Relaxed structures from a DFT study of these cases:
- the reaction HfBr3* + F* + HBr(g) → HfBr4* + HF(g) at a top Hf atom (originally bonded to 6 F) on amorphous HfF4
- the reaction HfBr4* → Hf vacancy + HfBr4(g) at a top Hf atom (originally bonded to 6 F) on amorphous HfF4
- the reaction Hf* + 4 F* → Hf vacancy + HfF4(g) at a top Hf atom (originally bonded to 6 F) on amorphous HfF4
- the reaction Hf* + 4 F* + 4 HBr(g) → Hf vacancy + HfBr4(g) + 4 HF(g) at a top Hf atom (originally bonded to 6 F) on amorphous HfF4
- the reaction HfBr3* + F* + SiBr4(g) → HfBr4* + SiFBr3(g) at a top Hf atom (originally bonded to 6 F) on amorphous HfF4
- the reaction Hf* + 4 F* + 4 SiBr4(g) → Hf vacancy + HfBr4(g) + 4 SiFBr3(g) at a top Hf atom (originally bonded to 6 F) on amorphous HfF4
- a top Hf atom (originally bonded to 6 F) carrying 3 Br (the surface has 3 F fewer) on amorphous HfF4
- a top Hf atom (originally bonded to 6 F) carrying 4 Br (the surface has 4 F fewer) on amorphous HfF4

They can include metastable forms and reference structures, such as a clean host or a free molecule. Learned potentials proposed many of the starting structures, and made any amorphous part.

A slab (Br4F80Hf21), relaxed in r2SCAN+rVV10 with the first 41 atoms held:
105
Lattice="11.8 0 0 0 11.8 0 0 0 30" pbc="T T F"
F 5.717 9.584 6
F 1.492 7.548 6.907
F 9.397 2.659 7.144
F 1.214 11.111 7.293
F 5.964 4.958 7.647
F 2.848 3.16 7.697
F 9.274 11.02 7.718
F 5.382 11.571 7.737
F 3.58 6.214 7.822
F 3.494 8.928 7.803
Hf 5.394 9.531 7.841
F 5.854 7.575 8.051
F 11.416 1.073 8.326
F 5.754 2.096 8.572
F 0.294 3.442 8.555
F 7.288 9.639 8.612
F 8.407 6.707 8.658
Hf 2.073 7.484 8.687
Hf 10.201 2.698 8.822
F 10.072 4.825 8.817
F 11.653 7.276 8.796
F 3.118 0.094 8.944
F 1.584 5.478 9.087
Hf 5.205 5.897 9.073
Hf 1.021 11.507 9.11
F 1.482 9.423 9.271
Hf 2.189 3.504 9.42
Hf 8.826 10.73 9.517
Hf 5.036 0.693 9.615
F 9.318 0.978 9.594
F 9.474 8.8 9.646
Hf 9.971 6.732 9.745
F 4.931 10.3 9.732
F 11.016 10.793 9.744
F 8.427 3.249 9.844
F 3.878 7.447 9.807
F 1.375 1.622 9.867
F 7.02 11.754 9.894
F 3.743 4.77 10.005
F 3.712 2.307 10.123
F 6.196 4.356 10.172
F 6.281 6.84 10.54
F 10.909 2.784 10.852
F 1.584 7.302 10.863
F 10.984 5.323 10.95
F 1.745 11.21 11.106
F 6.03 1.93 11.166
F 1.306 3.933 11.316
F 8.675 6.614 11.333
F 10.981 7.708 11.405
F 4.164 0.239 11.466
Hf 7.355 3.391 11.542
F 8.946 11.066 11.55
F 7.399 8.891 11.585
F 11.281 0.323 11.996
F 8.449 1.672 12.004
F 9.204 4.091 12.192
F 6.916 5.157 12.393
F 2.405 9.181 12.396
Hf 11.341 3.993 12.478
Hf 6.981 7.263 12.519
F 4.941 7.14 12.615
Hf 0.817 7.797 12.642
F 11.731 9.601 12.7
Hf 2.901 11.132 12.767
F 4.676 10.125 12.874
F 2.407 1.382 12.987
Hf 9.712 0.438 13.062
F 0.169 5.887 13.099
F 10.67 2.281 13.34
F 4.215 4.414 13.262
F 2.469 6.72 13.383
F 6.792 2.914 13.494
F 1.177 3.468 13.693
F 9.603 10.334 13.747
F 4.631 1.406 13.809
F 8.502 7.031 13.921
F 6.636 8.757 13.989
F 1.261 11.13 13.969
F 6.604 11.451 14.033
Hf 3.131 2.863 14.294
F 10.785 7.971 14.272
F 6.137 6.209 14.435
Hf 4.154 6.249 14.476
F 1.228 8.599 14.546
F 8.413 1.196 14.557
F 10.905 0.181 14.769
F 4.148 8.347 14.752
Hf 11.478 9.99 14.846
F 3.527 10.946 14.784
Hf 5.363 10.031 14.931
Hf 6.413 1.582 15.033
Br 10.081 4.463 14.995
F 2.85 4.707 15.17
F 4.935 3.037 15.433
F 2.474 1.939 15.774
Hf 9.581 6.921 15.755
F 5.494 0.084 16.067
F 4.289 6.372 16.345
Br 9.289 9.466 16.483
F 0.519 10.296 16.49
F 7.15 2.24 16.619
F 5.91 9.325 16.582
Br 11.664 6.817 17.116
Br 7.77 6.251 17.253

A slab (Br4F80Hf21), relaxed in r2SCAN+rVV10 with the first 41 atoms held:
105
Lattice="11.8 0 0 0 11.8 0 0 0 30" pbc="T T F"
F 5.717 9.584 6
F 1.492 7.548 6.907
F 9.397 2.659 7.144
F 1.214 11.111 7.293
F 5.964 4.958 7.647
F 2.848 3.16 7.697
F 9.274 11.02 7.718
F 5.382 11.571 7.737
F 3.58 6.214 7.822
F 3.494 8.928 7.803
Hf 5.394 9.531 7.841
F 5.854 7.575 8.051
F 11.416 1.073 8.326
F 5.754 2.096 8.572
F 0.294 3.442 8.555
F 7.288 9.639 8.612
F 8.407 6.707 8.658
Hf 2.073 7.484 8.687
Hf 10.201 2.698 8.822
F 10.072 4.825 8.817
F 11.653 7.276 8.796
F 3.118 0.094 8.944
F 1.584 5.478 9.087
Hf 5.205 5.897 9.073
Hf 1.021 11.507 9.11
F 1.482 9.423 9.271
Hf 2.189 3.504 9.42
Hf 8.826 10.73 9.517
Hf 5.036 0.693 9.615
F 9.318 0.978 9.594
F 9.474 8.8 9.646
Hf 9.971 6.732 9.745
F 4.931 10.3 9.732
F 11.016 10.793 9.744
F 8.427 3.249 9.844
F 3.878 7.447 9.807
F 1.375 1.622 9.867
F 7.02 11.754 9.894
F 3.743 4.77 10.005
F 3.712 2.307 10.123
F 6.196 4.356 10.172
F 6.317 6.856 10.484
F 1.624 7.287 10.818
F 10.888 2.789 10.881
F 10.973 5.324 10.949
F 1.74 11.206 11.124
F 6.033 1.929 11.16
F 1.279 3.948 11.313
F 8.692 6.634 11.337
F 11.019 7.713 11.344
F 4.152 0.251 11.469
Hf 7.348 3.397 11.549
F 7.411 8.91 11.538
F 9.015 11.06 11.582
F 8.455 1.679 11.998
F 11.318 0.33 12.102
F 9.189 4.115 12.229
F 6.911 5.17 12.37
F 2.359 9.193 12.427
Hf 11.312 4.027 12.5
F 4.905 7.056 12.512
Hf 6.942 7.281 12.466
Hf 0.847 7.793 12.568
F 11.56 9.493 12.764
Hf 2.924 11.149 12.794
F 4.647 10.134 12.909
Hf 9.701 0.486 13.098
F 2.337 1.336 13.072
F 0.11 5.964 13.085
F 4.184 4.394 13.262
F 2.442 6.683 13.305
F 10.604 2.351 13.401
F 6.792 2.925 13.494
F 1.144 3.489 13.688
F 4.607 1.493 13.77
F 8.413 7.063 13.903
F 6.485 8.726 13.88
F 9.516 10.429 13.957
F 6.508 11.502 14.03
F 1.29 10.94 14.062
Hf 3.099 2.871 14.331
F 6.099 6.224 14.386
Hf 4.122 6.255 14.427
F 8.392 1.197 14.568
F 4.081 8.328 14.599
F 0.98 8.41 14.556
F 10.971 0.241 14.769
Hf 11.408 10.018 14.846
F 3.594 11.092 14.771
F 10.364 8.268 14.922
Hf 6.38 1.583 15.043
Hf 5.35 9.988 15.042
Br 10.178 4.718 15.094
F 2.813 4.727 15.162
F 4.88 3.025 15.481
F 2.404 1.965 15.806
Hf 8.997 6.962 15.97
F 5.569 0.092 16.14
F 4.241 6.428 16.291
Br 7.807 9.349 16.451
F 7.161 2.287 16.589
F 4.756 9.491 16.746
F 11.734 10.125 16.678
Br 7.293 5.683 17.178
Br 10.603 7.2 17.822

A slab (Br4F80Hf21), relaxed in r2SCAN+rVV10 with the first 41 atoms held:
105
Lattice="11.8 0 0 0 11.8 0 0 0 30" pbc="T T F"
F 5.717 9.584 6
F 1.492 7.548 6.907
F 9.397 2.659 7.144
F 1.214 11.111 7.293
F 5.964 4.958 7.647
F 2.848 3.16 7.697
F 9.274 11.02 7.718
F 5.382 11.571 7.737
F 3.58 6.214 7.822
F 3.494 8.928 7.803
Hf 5.394 9.531 7.841
F 5.854 7.575 8.051
F 11.416 1.073 8.326
F 5.754 2.096 8.572
F 0.294 3.442 8.555
F 7.288 9.639 8.612
F 8.407 6.707 8.658
Hf 2.073 7.484 8.687
Hf 10.201 2.698 8.822
F 10.072 4.825 8.817
F 11.653 7.276 8.796
F 3.118 0.094 8.944
F 1.584 5.478 9.087
Hf 5.205 5.897 9.073
Hf 1.021 11.507 9.11
F 1.482 9.423 9.271
Hf 2.189 3.504 9.42
Hf 8.826 10.73 9.517
Hf 5.036 0.693 9.615
F 9.318 0.978 9.594
F 9.474 8.8 9.646
Hf 9.971 6.732 9.745
F 4.931 10.3 9.732
F 11.016 10.793 9.744
F 8.427 3.249 9.844
F 3.878 7.447 9.807
F 1.375 1.622 9.867
F 7.02 11.754 9.894
F 3.743 4.77 10.005
F 3.712 2.307 10.123
F 6.196 4.356 10.172
F 6.268 6.846 10.533
F 10.84 2.661 10.879
F 10.912 5.267 10.94
F 1.608 7.307 10.868
F 5.981 1.941 11.136
F 1.785 11.239 11.146
F 1.238 3.762 11.318
F 8.634 6.564 11.291
F 11.023 7.631 11.402
F 4.344 0.19 11.506
Hf 7.293 3.401 11.526
F 7.465 8.892 11.451
F 9.229 11.07 11.589
F 8.356 1.636 11.88
F 9.086 4.099 12.143
F 6.769 5.154 12.449
F 2.422 9.111 12.414
Hf 11.193 3.959 12.453
Hf 7.009 7.3 12.486
F 4.909 7.024 12.59
Hf 0.867 7.679 12.716
F 11.718 9.538 12.717
Hf 3.108 10.991 12.718
F 0.576 5.656 12.847
F 2.581 1.332 12.923
F 4.79 9.884 12.864
F 3.798 4.238 13.078
F 11.209 0.078 13.31
Hf 9.211 0.468 13.274
F 7.272 11.471 13.32
F 10.291 2.29 13.363
F 6.821 2.868 13.447
F 2.601 6.768 13.54
F 0.82 3.256 13.784
F 8.578 6.874 13.775
F 6.869 8.871 13.825
F 10.345 4.944 14.022
F 10.98 7.447 14.01
F 1.699 11.037 14.158
Hf 2.737 2.807 14.312
Hf 4.342 5.922 14.331
F 9.573 10.496 14.306
F 4.206 11.672 14.283
F 6.229 6.611 14.421
F 4.631 2.274 14.648
F 1.176 8.659 14.601
Hf 11.624 10.25 14.698
Hf 5.984 10.477 14.736
F 8.369 1.33 14.863
F 5.578 4.415 15.197
F 2.929 4.556 15.291
Hf 6.548 2.593 15.528
Hf 9.827 6.453 15.459
F 6.157 0.595 15.622
F 4.652 9.443 15.587
F 2.2 1.866 15.828
F 3.957 6.862 15.887
F 11.681 11.693 15.906
F 7.334 10.204 16.025
Br 8.694 3.853 16.246
Br 11.768 5.504 16.71
Br 10.683 8.852 16.672
Br 7.936 7.062 16.965
F 5.85 2.663 17.26

A slab (Br4F80Hf21), relaxed in r2SCAN+rVV10 with the first 41 atoms held:
105
Lattice="11.8 0 0 0 11.8 0 0 0 30" pbc="T T F"
F 5.717 9.584 6
F 1.492 7.548 6.907
F 9.397 2.659 7.144
F 1.214 11.111 7.293
F 5.964 4.958 7.647
F 2.848 3.16 7.697
F 9.274 11.02 7.718
F 5.382 11.571 7.737
F 3.58 6.214 7.822
F 3.494 8.928 7.803
Hf 5.394 9.531 7.841
F 5.854 7.575 8.051
F 11.416 1.073 8.326
F 5.754 2.096 8.572
F 0.294 3.442 8.555
F 7.288 9.639 8.612
F 8.407 6.707 8.658
Hf 2.073 7.484 8.687
Hf 10.201 2.698 8.822
F 10.072 4.825 8.817
F 11.653 7.276 8.796
F 3.118 0.094 8.944
F 1.584 5.478 9.087
Hf 5.205 5.897 9.073
Hf 1.021 11.507 9.11
F 1.482 9.423 9.271
Hf 2.189 3.504 9.42
Hf 8.826 10.73 9.517
Hf 5.036 0.693 9.615
F 9.318 0.978 9.594
F 9.474 8.8 9.646
Hf 9.971 6.732 9.745
F 4.931 10.3 9.732
F 11.016 10.793 9.744
F 8.427 3.249 9.844
F 3.878 7.447 9.807
F 1.375 1.622 9.867
F 7.02 11.754 9.894
F 3.743 4.77 10.005
F 3.712 2.307 10.123
F 6.196 4.356 10.172
F 6.29 6.854 10.507
F 10.871 2.653 10.881
F 1.568 7.36 10.871
F 10.913 5.252 10.976
F 5.971 1.929 11.15
F 1.665 11.314 11.181
F 1.273 3.786 11.311
F 8.652 6.531 11.278
F 10.966 7.652 11.401
F 4.195 0.275 11.48
Hf 7.307 3.389 11.526
F 7.496 8.859 11.538
F 9.183 11.038 11.615
F 8.288 1.568 11.933
F 9.117 4.041 12.157
F 6.813 5.151 12.361
F 2.302 9.252 12.403
Hf 11.255 3.915 12.488
Hf 7.035 7.218 12.48
F 5.007 7.212 12.604
Hf 0.777 7.731 12.703
F 4.773 10.079 12.707
Hf 2.984 11.115 12.748
F 11.533 9.513 12.813
F 0.576 5.696 12.853
F 2.577 1.378 13.093
F 4.075 4.57 13.157
Hf 9.142 0.402 13.314
F 11.097 0.022 13.362
F 10.296 2.236 13.369
F 2.565 6.99 13.448
F 6.867 2.971 13.468
F 7.243 11.207 13.464
F 1.015 3.275 13.742
F 8.562 6.722 13.787
F 6.92 8.689 13.958
F 4.738 1.883 14.084
F 10.407 4.835 14.085
F 10.955 7.372 14.083
F 1.51 11.107 14.129
Hf 3.052 3.088 14.275
F 6.165 6.227 14.437
Hf 4.202 6.373 14.497
F 9.496 10.489 14.488
F 1.142 8.69 14.6
Hf 5.749 10.192 14.64
F 3.9 11.152 14.624
F 4.452 8.501 14.723
Hf 11.554 10.238 14.804
F 8.25 1.287 14.867
F 2.656 4.943 15.031
Hf 6.351 2.338 15.438
F 4.92 3.821 15.399
F 6.064 0.295 15.458
Hf 9.793 6.352 15.489
F 2.691 2.262 15.908
F 11.613 11.699 15.991
Br 8.274 3.973 16.146
F 4.166 6.537 16.361
F 6.134 9.718 16.404
Br 10.853 8.757 16.793
Br 11.524 5.292 16.918
Br 7.94 7.218 16.908
F 5.988 2.164 17.263
